Relaxed crystal structures

ZrSnO4 (Cmmm), relaxed in HSE06:
{"group": "Cmmm", "cell": {"a": 6.785, "b": 6.851, "c": 3.208}, "sites": [["Zr", "2a", 0, 0, 0], ["Sn", "2c", 0.5, 0, 0.5], ["O", "4h", 0.196, 0, 0.5], ["O", "4i", 0, 0.3078, 0]]}

ZrSnO4 (P2/c), relaxed in HSE06:
{"group": "P2/c", "cell": {"a": 4.853, "b": 5.732, "c": 5.238, "beta": 91.52}, "sites": [["Sn", "2e", 0, 0.167, 0.25], ["Zr", "2f", 0.5, 0.6765, 0.25], ["O", "4g", 0.225, 0.1071, 0.9278], ["O", "4g", 0.273, 0.3911, 0.416]]}

HfSnO4 (Cmmm), relaxed in HSE06:
{"group": "Cmmm", "cell": {"a": 6.773, "b": 6.827, "c": 3.199}, "sites": [["Hf", "2a", 0, 0, 0], ["Sn", "2c", 0.5, 0, 0.5], ["O", "4h", 0.1958, 0, 0.5], ["O", "4i", 0, 0.307, 0]]}

HfSnO4 (P2/c), relaxed in HSE06:
{"group": "P2/c", "cell": {"a": 4.825, "b": 5.736, "c": 5.232, "beta": 91.13}, "sites": [["Sn", "2e", 0, 0.1659, 0.25], ["Hf", "2f", 0.5, 0.6729, 0.25], ["O", "4g", 0.2256, 0.1083, 0.9251], ["O", "4g", 0.2732, 0.3904, 0.4164]]}

RbSnIO6 (P6322), relaxed in HSE06:
{"group": "P6_322", "cell": {"a": 5.297, "c": 12.73}, "sites": [["Rb", "2a", 0, 0, 0], ["Sn", "2c", "1/3", "2/3", 0.25], ["I", "2d", "1/3", "2/3", 0.75], ["O", "12i", 0.0263, 0.396, 0.8351]]}

SrSnTeO6 (P312), relaxed in HSE06:
{"group": "P312", "cell": {"a": 5.308, "c": 5.383}, "sites": [["Sr", "1a", 0, 0, 0], ["Sn", "1d", "1/3", "2/3", 0.5], ["Te", "1f", "2/3", "1/3", 0.5], ["O", "6l", 0.3853, 0.0192, 0.7028]]}
